Relaxed structures from a DFT study of butanal adsorbed on bare TiN(100)

They can include metastable forms and reference structures, such as a clean host or a free molecule. Learned potentials proposed many of the starting structures, and made any amorphous part.

A slab (C4H8N52OTi52), relaxed in r2SCAN+rVV10 with the first 52 atoms held:
117
Lattice="10.77 0 0 0 10.77 0 0 0 27" pbc="T T F"
N 0 0 5
Ti 2.071 0.414 5
N 4.142 0.828 5
Ti 6.213 1.243 5
N 8.285 1.657 5
Ti 10.356 2.071 5
N 1.657 2.485 5
Ti 3.728 2.9 5
N 5.799 3.314 5
Ti 7.87 3.728 5
N 9.941 4.142 5
Ti 1.243 4.557 5
N 3.314 4.971 5
Ti 5.385 5.385 5
N 7.456 5.799 5
Ti 9.527 6.213 5
N 0.828 6.628 5
Ti 2.9 7.042 5
N 4.971 7.456 5
Ti 7.042 7.87 5
N 9.113 8.285 5
Ti 0.414 8.699 5
N 2.485 9.113 5
Ti 4.557 9.527 5
N 6.628 9.941 5
Ti 8.699 10.356 5
Ti 0 0 7.112
N 2.071 0.414 7.112
Ti 4.142 0.828 7.112
N 6.213 1.243 7.112
Ti 8.285 1.657 7.112
N 10.356 2.071 7.112
Ti 1.657 2.485 7.112
N 3.728 2.9 7.112
Ti 5.799 3.314 7.112
N 7.87 3.728 7.112
Ti 9.941 4.142 7.112
N 1.243 4.557 7.112
Ti 3.314 4.971 7.112
N 5.385 5.385 7.112
Ti 7.456 5.799 7.112
N 9.527 6.213 7.112
Ti 0.828 6.628 7.112
N 2.9 7.042 7.112
Ti 4.971 7.456 7.112
N 7.042 7.87 7.112
Ti 9.113 8.285 7.112
N 0.414 8.699 7.112
Ti 2.485 9.113 7.112
N 4.557 9.527 7.112
Ti 6.628 9.941 7.112
N 8.699 10.356 7.112
N 0 0.002 9.237
Ti 2.071 0.425 9.222
N 4.142 0.831 9.244
Ti 6.214 1.232 9.22
N 8.283 1.657 9.237
Ti 10.356 2.074 9.227
N 1.659 2.491 9.243
Ti 3.721 2.932 9.221
N 5.799 3.316 9.235
Ti 7.869 3.73 9.225
N 9.948 4.146 9.243
Ti 1.27 4.561 9.223
Ti 5.361 5.405 9.212
N 7.451 5.798 9.239
Ti 9.523 6.212 9.219
N 0.831 6.63 9.237
Ti 2.927 7.021 9.214
Ti 7.02 7.862 9.23
N 9.107 8.281 9.239
Ti 0.414 8.703 9.224
N 2.486 9.111 9.241
Ti 4.56 9.501 9.222
N 6.626 9.935 9.245
Ti 8.697 10.354 9.224
N 3.315 4.972 9.276
N 4.968 7.453 9.259
Ti 0 0.001 11.23
Ti 4.144 0.825 11.227
Ti 8.281 1.657 11.23
Ti 1.664 2.494 11.236
Ti 5.803 3.307 11.215
Ti 9.934 4.145 11.23
Ti 7.465 5.792 11.244
Ti 0.82 6.632 11.219
Ti 9.115 8.281 11.228
Ti 2.478 9.125 11.223
Ti 6.622 9.938 11.239
N 5.423 5.361 11.251
N 2.859 7.068 11.272
N 2.07 0.422 11.379
N 6.212 1.236 11.379
N 10.355 2.073 11.382
N 3.732 2.905 11.375
N 7.873 3.72 11.375
N 1.244 4.562 11.376
N 9.529 6.213 11.38
Ti 4.971 7.446 11.443
N 7.037 7.869 11.385
N 0.411 8.704 11.379
N 4.549 9.524 11.391
N 8.698 10.355 11.382
Ti 3.329 4.988 11.577
O 3.715 5.475 13.301
H 7.281 6.163 13.488
C 4.438 6.692 13.506
H 6.318 4.697 13.804
H 3.706 7.442 13.858
C 6.676 5.631 14.247
C 5.48 6.512 14.597
H 5.842 7.504 14.894
H 8.441 4.724 15.138
C 7.582 5.331 15.432
H 4.999 6.076 15.486
H 7.958 6.253 15.882
H 7.034 4.786 16.204

A slab (C4H8N52OTi52), relaxed in r2SCAN+rVV10 with the first 52 atoms held:
117
Lattice="10.77 0 0 0 10.77 0 0 0 27" pbc="T T F"
N 0 0 5
Ti 2.071 0.414 5
N 4.142 0.828 5
Ti 6.213 1.243 5
N 8.285 1.657 5
Ti 10.356 2.071 5
N 1.657 2.485 5
Ti 3.728 2.9 5
N 5.799 3.314 5
Ti 7.87 3.728 5
N 9.941 4.142 5
Ti 1.243 4.557 5
N 3.314 4.971 5
Ti 5.385 5.385 5
N 7.456 5.799 5
Ti 9.527 6.213 5
N 0.828 6.628 5
Ti 2.9 7.042 5
N 4.971 7.456 5
Ti 7.042 7.87 5
N 9.113 8.285 5
Ti 0.414 8.699 5
N 2.485 9.113 5
Ti 4.557 9.527 5
N 6.628 9.941 5
Ti 8.699 10.356 5
Ti 0 0 7.112
N 2.071 0.414 7.112
Ti 4.142 0.828 7.112
N 6.213 1.243 7.112
Ti 8.285 1.657 7.112
N 10.356 2.071 7.112
Ti 1.657 2.485 7.112
N 3.728 2.9 7.112
Ti 5.799 3.314 7.112
N 7.87 3.728 7.112
Ti 9.941 4.142 7.112
N 1.243 4.557 7.112
Ti 3.314 4.971 7.112
N 5.385 5.385 7.112
Ti 7.456 5.799 7.112
N 9.527 6.213 7.112
Ti 0.828 6.628 7.112
N 2.9 7.042 7.112
Ti 4.971 7.456 7.112
N 7.042 7.87 7.112
Ti 9.113 8.285 7.112
N 0.414 8.699 7.112
Ti 2.485 9.113 7.112
N 4.557 9.527 7.112
Ti 6.628 9.941 7.112
N 8.699 10.356 7.112
Ti 2.078 0.413 9.225
N 4.144 0.827 9.238
Ti 6.215 1.242 9.227
N 8.288 1.649 9.242
Ti 10.355 2.071 9.215
N 1.655 2.49 9.239
Ti 3.728 2.9 9.226
N 5.798 3.315 9.237
Ti 7.866 3.729 9.223
N 9.939 4.147 9.24
Ti 1.239 4.577 9.223
N 3.309 4.973 9.244
Ti 5.374 5.385 9.223
N 7.458 5.799 9.239
Ti 9.544 6.242 9.214
Ti 2.872 7.039 9.226
N 4.973 7.456 9.246
Ti 7.074 7.876 9.223
Ti 0.394 8.672 9.209
N 2.484 9.113 9.241
Ti 4.567 9.527 9.223
N 6.632 9.939 9.243
Ti 8.703 10.326 9.222
N 0.002 10.766 9.235
N 0.825 6.63 9.256
N 9.114 8.283 9.276
Ti 0.006 0.008 11.217
Ti 4.142 0.827 11.232
Ti 8.287 1.663 11.228
Ti 1.654 2.482 11.228
Ti 5.799 3.316 11.231
Ti 9.937 4.126 11.224
Ti 3.308 4.977 11.239
Ti 7.451 5.796 11.222
Ti 4.965 7.455 11.231
N 0.442 8.739 11.245
Ti 2.494 9.119 11.231
Ti 6.636 9.932 11.237
N 9.504 6.171 11.278
N 2.074 0.418 11.378
N 6.215 1.242 11.381
N 10.355 2.069 11.379
N 3.726 2.899 11.381
N 7.866 3.724 11.379
N 1.235 4.559 11.389
N 5.378 5.385 11.382
Ti 0.812 6.627 11.432
N 2.895 7.049 11.379
N 7.048 7.865 11.38
N 4.564 9.528 11.379
N 8.704 10.353 11.373
Ti 9.134 8.281 11.584
O 9.678 7.99 13.306
C 0.104 7.223 13.481
H 1.524 8.836 13.675
H 10.599 6.306 14.034
H 2.52 6.388 13.981
H 3.909 8.441 14.188
C 1.13 8 14.285
C 2.288 7.125 14.761
C 3.544 7.921 15.082
H 0.659 8.492 15.149
H 4.35 7.284 15.452
H 1.97 6.552 15.638
H 3.347 8.684 15.839

A slab (C4H8N52OTi52), relaxed in r2SCAN+rVV10 with the first 52 atoms held:
117
Lattice="10.77 0 0 0 10.77 0 0 0 27" pbc="T T F"
N 0 0 5
Ti 2.071 0.414 5
N 4.142 0.828 5
Ti 6.213 1.243 5
N 8.285 1.657 5
Ti 10.356 2.071 5
N 1.657 2.485 5
Ti 3.728 2.9 5
N 5.799 3.314 5
Ti 7.87 3.728 5
N 9.941 4.142 5
Ti 1.243 4.557 5
N 3.314 4.971 5
Ti 5.385 5.385 5
N 7.456 5.799 5
Ti 9.527 6.213 5
N 0.828 6.628 5
Ti 2.9 7.042 5
N 4.971 7.456 5
Ti 7.042 7.87 5
N 9.113 8.285 5
Ti 0.414 8.699 5
N 2.485 9.113 5
Ti 4.557 9.527 5
N 6.628 9.941 5
Ti 8.699 10.356 5
Ti 0 0 7.112
N 2.071 0.414 7.112
Ti 4.142 0.828 7.112
N 6.213 1.243 7.112
Ti 8.285 1.657 7.112
N 10.356 2.071 7.112
Ti 1.657 2.485 7.112
N 3.728 2.9 7.112
Ti 5.799 3.314 7.112
N 7.87 3.728 7.112
Ti 9.941 4.142 7.112
N 1.243 4.557 7.112
Ti 3.314 4.971 7.112
N 5.385 5.385 7.112
Ti 7.456 5.799 7.112
N 9.527 6.213 7.112
Ti 0.828 6.628 7.112
N 2.9 7.042 7.112
Ti 4.971 7.456 7.112
N 7.042 7.87 7.112
Ti 9.113 8.285 7.112
N 0.414 8.699 7.112
Ti 2.485 9.113 7.112
N 4.557 9.527 7.112
Ti 6.628 9.941 7.112
N 8.699 10.356 7.112
Ti 2.042 0.411 9.221
N 4.135 0.825 9.241
Ti 6.213 1.247 9.222
N 8.284 1.655 9.238
Ti 10.361 2.04 9.222
N 1.654 2.481 9.243
Ti 3.727 2.898 9.227
N 5.8 3.315 9.237
Ti 7.87 3.739 9.222
N 9.941 4.141 9.246
Ti 1.242 4.546 9.222
N 3.313 4.969 9.238
Ti 5.386 5.386 9.226
N 7.458 5.804 9.245
Ti 9.524 6.241 9.226
N 0.828 6.629 9.242
Ti 2.898 7.036 9.225
N 4.975 7.458 9.239
Ti 7.063 7.874 9.223
Ti 0.387 8.719 9.21
N 2.481 9.111 9.235
Ti 4.557 9.528 9.214
N 6.633 9.943 9.24
Ti 8.727 10.338 9.214
N 10.768 -0.001 9.275
N 9.116 8.288 9.258
Ti 4.149 0.826 11.228
Ti 8.28 1.662 11.221
Ti 1.649 2.478 11.236
Ti 5.801 3.314 11.231
Ti 9.94 4.147 11.229
Ti 3.312 4.971 11.232
Ti 7.462 5.805 11.239
Ti 0.834 6.618 11.232
Ti 4.966 7.46 11.228
N 0.455 8.671 11.245
Ti 2.493 9.108 11.217
Ti 6.612 9.945 11.223
N 8.656 10.38 11.276
N 2.068 0.409 11.373
N 6.209 1.247 11.379
N 10.35 2.066 11.378
N 3.728 2.898 11.381
N 7.87 3.735 11.38
N 1.243 4.549 11.38
N 5.385 5.387 11.382
N 9.533 6.217 11.389
N 2.903 7.038 11.379
N 7.044 7.878 11.39
Ti 9.117 8.299 11.438
N 4.555 9.528 11.379
Ti 10.765 10.753 11.579
O 10.467 10.219 13.301
C 9.713 9.012 13.477
H 0.642 7.717 13.723
H 8.792 9.28 14.026
C 10.511 8.013 14.293
H 9.909 7.103 14.415
H 0.754 9.445 15.526
C 0.206 8.509 15.663
H 1.97 7.257 15.803
H 10.096 8.751 16.268
C 1.074 7.489 16.387
H 0.535 6.551 16.543
H 1.4 7.851 17.363

A slab (C4H8N52OTi52), relaxed in r2SCAN+rVV10 with the first 52 atoms held:
117
Lattice="10.77 0 0 0 10.77 0 0 0 27" pbc="T T F"
N 0 0 5
Ti 2.071 0.414 5
N 4.142 0.828 5
Ti 6.213 1.243 5
N 8.285 1.657 5
Ti 10.356 2.071 5
N 1.657 2.485 5
Ti 3.728 2.9 5
N 5.799 3.314 5
Ti 7.87 3.728 5
N 9.941 4.142 5
Ti 1.243 4.557 5
N 3.314 4.971 5
Ti 5.385 5.385 5
N 7.456 5.799 5
Ti 9.527 6.213 5
N 0.828 6.628 5
Ti 2.9 7.042 5
N 4.971 7.456 5
Ti 7.042 7.87 5
N 9.113 8.285 5
Ti 0.414 8.699 5
N 2.485 9.113 5
Ti 4.557 9.527 5
N 6.628 9.941 5
Ti 8.699 10.356 5
Ti 0 0 7.112
N 2.071 0.414 7.112
Ti 4.142 0.828 7.112
N 6.213 1.243 7.112
Ti 8.285 1.657 7.112
N 10.356 2.071 7.112
Ti 1.657 2.485 7.112
N 3.728 2.9 7.112
Ti 5.799 3.314 7.112
N 7.87 3.728 7.112
Ti 9.941 4.142 7.112
N 1.243 4.557 7.112
Ti 3.314 4.971 7.112
N 5.385 5.385 7.112
Ti 7.456 5.799 7.112
N 9.527 6.213 7.112
Ti 0.828 6.628 7.112
N 2.9 7.042 7.112
Ti 4.971 7.456 7.112
N 7.042 7.87 7.112
Ti 9.113 8.285 7.112
N 0.414 8.699 7.112
Ti 2.485 9.113 7.112
N 4.557 9.527 7.112
Ti 6.628 9.941 7.112
N 8.699 10.356 7.112
Ti 2.065 0.403 9.231
N 4.141 0.827 9.234
Ti 6.214 1.249 9.214
N 8.287 1.651 9.235
Ti 10.358 2.058 9.22
N 1.658 2.49 9.237
Ti 3.736 2.898 9.213
N 5.8 3.313 9.232
Ti 7.862 3.729 9.211
N 9.941 4.144 9.234
Ti 1.244 4.573 9.229
N 3.314 4.973 9.234
Ti 5.384 5.378 9.213
N 7.457 5.798 9.236
Ti 9.529 6.241 9.225
N 0.824 6.634 9.231
Ti 2.886 7.046 9.23
N 4.974 7.456 9.234
Ti 7.06 7.869 9.212
Ti 0.401 8.698 9.203
N 2.479 9.111 9.234
Ti 4.549 9.528 9.226
N 6.626 9.941 9.239
Ti 8.711 10.336 9.225
N 0.002 10.766 9.231
N 9.114 8.285 9.289
Ti 0.004 0.09 11.233
Ti 4.138 0.838 11.226
Ti 8.275 1.661 11.219
Ti 1.662 2.507 11.227
Ti 5.8 3.311 11.226
Ti 9.936 4.116 11.218
Ti 3.328 4.973 11.223
Ti 7.459 5.772 11.225
Ti 0.842 6.548 11.234
Ti 4.989 7.448 11.22
Ti 2.577 9.116 11.228
Ti 6.608 9.959 11.228
N 9.523 6.189 11.342
N 8.688 10.373 11.326
N 2.083 0.418 11.381
N 6.213 1.249 11.377
N 10.352 2.077 11.394
N 3.734 2.901 11.378
N 7.863 3.725 11.376
N 1.248 4.55 11.39
N 5.384 5.375 11.377
N 2.909 7.037 11.371
N 7.031 7.861 11.399
Ti 8.985 8.251 11.425
N 4.566 9.531 11.395
N 0.464 8.713 11.582
C 0.06 8.99 13.002
H 0.001 10.134 13.158
O 9.604 8.458 13.263
H 1.029 6.446 13.407
H 2.125 8.871 13.666
C 1.127 8.554 14.015
C 1.119 7.062 14.317
H 3.26 6.788 14.425
H 0.218 6.826 14.885
H 0.958 9.099 14.95
C 2.376 6.61 15.044
H 2.338 5.546 15.283
H 2.506 7.161 15.978

A slab (C4H8N52OTi52), relaxed in rev-vdW-DF2 with the first 52 atoms held:
117
Lattice="10.7851 0 0 0 10.7851 0 0 0 27.0378" pbc="T T F"
N 0 0 5.007
Ti 2.074 0.415 5.007
N 4.148 0.829 5.007
Ti 6.222 1.245 5.007
N 8.297 1.659 5.007
Ti 10.37 2.074 5.007
N 1.659 2.489 5.007
Ti 3.733 2.904 5.007
N 5.807 3.319 5.007
Ti 7.881 3.733 5.007
N 9.955 4.148 5.007
Ti 1.245 4.563 5.007
N 3.319 4.978 5.007
Ti 5.393 5.393 5.007
N 7.466 5.807 5.007
Ti 9.54 6.222 5.007
N 0.829 6.637 5.007
Ti 2.904 7.052 5.007
N 4.978 7.466 5.007
Ti 7.052 7.881 5.007
N 9.126 8.297 5.007
Ti 0.415 8.711 5.007
N 2.489 9.126 5.007
Ti 4.563 9.54 5.007
N 6.637 9.955 5.007
Ti 8.711 10.37 5.007
Ti 0 0 7.122
N 2.074 0.415 7.122
Ti 4.148 0.829 7.122
N 6.222 1.245 7.122
Ti 8.297 1.659 7.122
N 10.37 2.074 7.122
Ti 1.659 2.489 7.122
N 3.733 2.904 7.122
Ti 5.807 3.319 7.122
N 7.881 3.733 7.122
Ti 9.955 4.148 7.122
N 1.245 4.563 7.122
Ti 3.319 4.978 7.122
N 5.393 5.393 7.122
Ti 7.466 5.807 7.122
N 9.54 6.222 7.122
Ti 0.829 6.637 7.122
N 2.904 7.052 7.122
Ti 4.978 7.466 7.122
N 7.052 7.881 7.122
Ti 9.126 8.297 7.122
N 0.415 8.711 7.122
Ti 2.489 9.126 7.122
N 4.563 9.54 7.122
Ti 6.637 9.955 7.122
N 8.711 10.37 7.122
Ti 2.073 0.425 9.23
Ti 6.223 1.234 9.228
Ti 10.37 2.076 9.235
Ti 3.727 2.936 9.229
N 5.807 3.32 9.247
Ti 7.881 3.735 9.233
Ti 1.271 4.567 9.231
Ti 5.369 5.412 9.223
N 7.462 5.806 9.25
Ti 9.536 6.221 9.228
Ti 2.931 7.031 9.226
Ti 7.03 7.873 9.24
Ti 0.414 8.715 9.231
Ti 4.567 9.516 9.231
Ti 8.71 10.368 9.232
N 0 0.002 9.25
N 4.148 0.832 9.257
N 8.295 1.659 9.251
N 1.661 2.494 9.257
N 9.962 4.151 9.256
N 3.32 4.979 9.292
N 0.833 6.639 9.25
N 4.975 7.463 9.272
N 9.12 8.293 9.252
N 2.49 9.124 9.254
N 6.635 9.95 9.258
Ti -0.001 0.001 11.244
Ti 4.149 0.826 11.24
Ti 8.293 1.659 11.244
Ti 5.813 3.312 11.229
Ti 9.95 4.151 11.244
Ti 0.821 6.642 11.234
Ti 9.127 8.293 11.242
Ti 2.482 9.137 11.238
Ti 1.665 2.495 11.25
N 5.432 5.368 11.268
Ti 7.476 5.8 11.256
N 2.864 7.079 11.291
Ti 6.632 9.953 11.253
N 2.073 0.422 11.393
N 6.221 1.238 11.393
N 10.37 2.076 11.396
N 3.738 2.907 11.389
N 7.884 3.726 11.389
N 1.244 4.568 11.391
N 9.542 6.222 11.394
Ti 4.981 7.459 11.44
N 7.048 7.88 11.4
N 0.412 8.716 11.393
N 4.556 9.538 11.406
N 8.711 10.369 11.396
Ti 3.331 4.991 11.584
O 3.73 5.479 13.316
H 7.301 6.178 13.487
C 4.454 6.696 13.524
H 6.353 4.693 13.842
H 3.72 7.459 13.866
C 6.706 5.647 14.268
C 5.503 6.524 14.615
H 5.861 7.529 14.907
H 8.502 4.764 15.146
C 7.637 5.375 15.446
H 5.021 6.088 15.516
H 8.021 6.315 15.873
H 7.106 4.838 16.246

A slab (C4H8N52OTi52), relaxed in vdW-DF2 with the first 52 atoms held:
117
Lattice="11.0371 0 0 0 11.0371 0 0 0 27.6696" pbc="T T F"
N 0 0 5.124
Ti 2.122 0.424 5.124
N 4.245 0.849 5.124
Ti 6.367 1.274 5.124
N 8.491 1.698 5.124
Ti 10.613 2.122 5.124
N 1.698 2.547 5.124
Ti 3.821 2.972 5.124
N 5.943 3.396 5.124
Ti 8.065 3.821 5.124
N 10.188 4.245 5.124
Ti 1.274 4.67 5.124
N 3.396 5.094 5.124
Ti 5.519 5.519 5.124
N 7.641 5.943 5.124
Ti 9.763 6.367 5.124
N 0.849 6.792 5.124
Ti 2.972 7.217 5.124
N 5.094 7.641 5.124
Ti 7.217 8.065 5.124
N 9.339 8.491 5.124
Ti 0.424 8.915 5.124
N 2.547 9.339 5.124
Ti 4.67 9.763 5.124
N 6.792 10.188 5.124
Ti 8.915 10.613 5.124
Ti 0 0 7.288
N 2.122 0.424 7.288
Ti 4.245 0.849 7.288
N 6.367 1.274 7.288
Ti 8.491 1.698 7.288
N 10.613 2.122 7.288
Ti 1.698 2.547 7.288
N 3.821 2.972 7.288
Ti 5.943 3.396 7.288
N 8.065 3.821 7.288
Ti 10.188 4.245 7.288
N 1.274 4.67 7.288
Ti 3.396 5.094 7.288
N 5.519 5.519 7.288
Ti 7.641 5.943 7.288
N 9.763 6.367 7.288
Ti 0.849 6.792 7.288
N 2.972 7.217 7.288
Ti 5.094 7.641 7.288
N 7.217 8.065 7.288
Ti 9.339 8.491 7.288
N 0.424 8.915 7.288
Ti 2.547 9.339 7.288
N 4.67 9.763 7.288
Ti 6.792 10.188 7.288
N 8.915 10.613 7.288
Ti 2.123 0.439 9.448
Ti 6.367 1.259 9.445
Ti 9.759 6.366 9.444
Ti 0.426 8.92 9.448
N 0.001 0.003 9.477
N 4.245 0.851 9.488
N 8.488 1.697 9.478
Ti 10.613 2.125 9.454
N 1.701 2.553 9.485
Ti 3.812 3.017 9.45
N 5.943 3.396 9.473
Ti 8.063 3.822 9.45
N 10.195 4.249 9.485
Ti 1.311 4.675 9.452
N 3.397 5.095 9.497
Ti 5.484 5.546 9.452
N 7.637 5.941 9.475
N 0.852 6.795 9.477
Ti 3.009 7.186 9.452
N 5.092 7.639 9.487
Ti 7.186 8.055 9.46
N 9.333 8.486 9.48
N 2.548 9.338 9.48
Ti 4.674 9.725 9.451
N 6.789 10.181 9.487
Ti 8.913 10.61 9.451
Ti 0 0.004 11.514
Ti 4.247 0.842 11.51
Ti 8.486 1.697 11.514
Ti 1.71 2.561 11.522
Ti 5.946 3.387 11.495
Ti 10.18 4.245 11.513
N 5.558 5.494 11.527
Ti 7.655 5.937 11.519
Ti 0.84 6.793 11.5
N 2.93 7.242 11.545
Ti 9.344 8.489 11.511
Ti 2.537 9.351 11.504
Ti 6.785 10.184 11.525
N 2.122 0.431 11.648
N 6.366 1.268 11.649
N 8.07 3.813 11.644
N 9.765 6.367 11.649
N 0.421 8.92 11.647
N 10.613 2.125 11.65
N 3.826 2.981 11.652
N 1.278 4.676 11.652
N 7.208 8.061 11.662
N 4.662 9.757 11.668
N 8.914 10.612 11.65
Ti 5.098 7.632 11.758
Ti 3.413 5.116 11.92
O 3.807 5.632 13.656
H 7.366 6.211 13.871
C 4.55 6.885 13.877
H 3.804 7.619 14.222
H 6.408 4.8 14.354
C 6.777 5.771 14.696
C 5.583 6.699 14.997
H 5.963 7.694 15.265
H 8.564 4.927 15.635
C 7.723 5.576 15.894
H 5.075 6.306 15.893
H 8.129 6.533 16.234
H 7.194 5.121 16.735
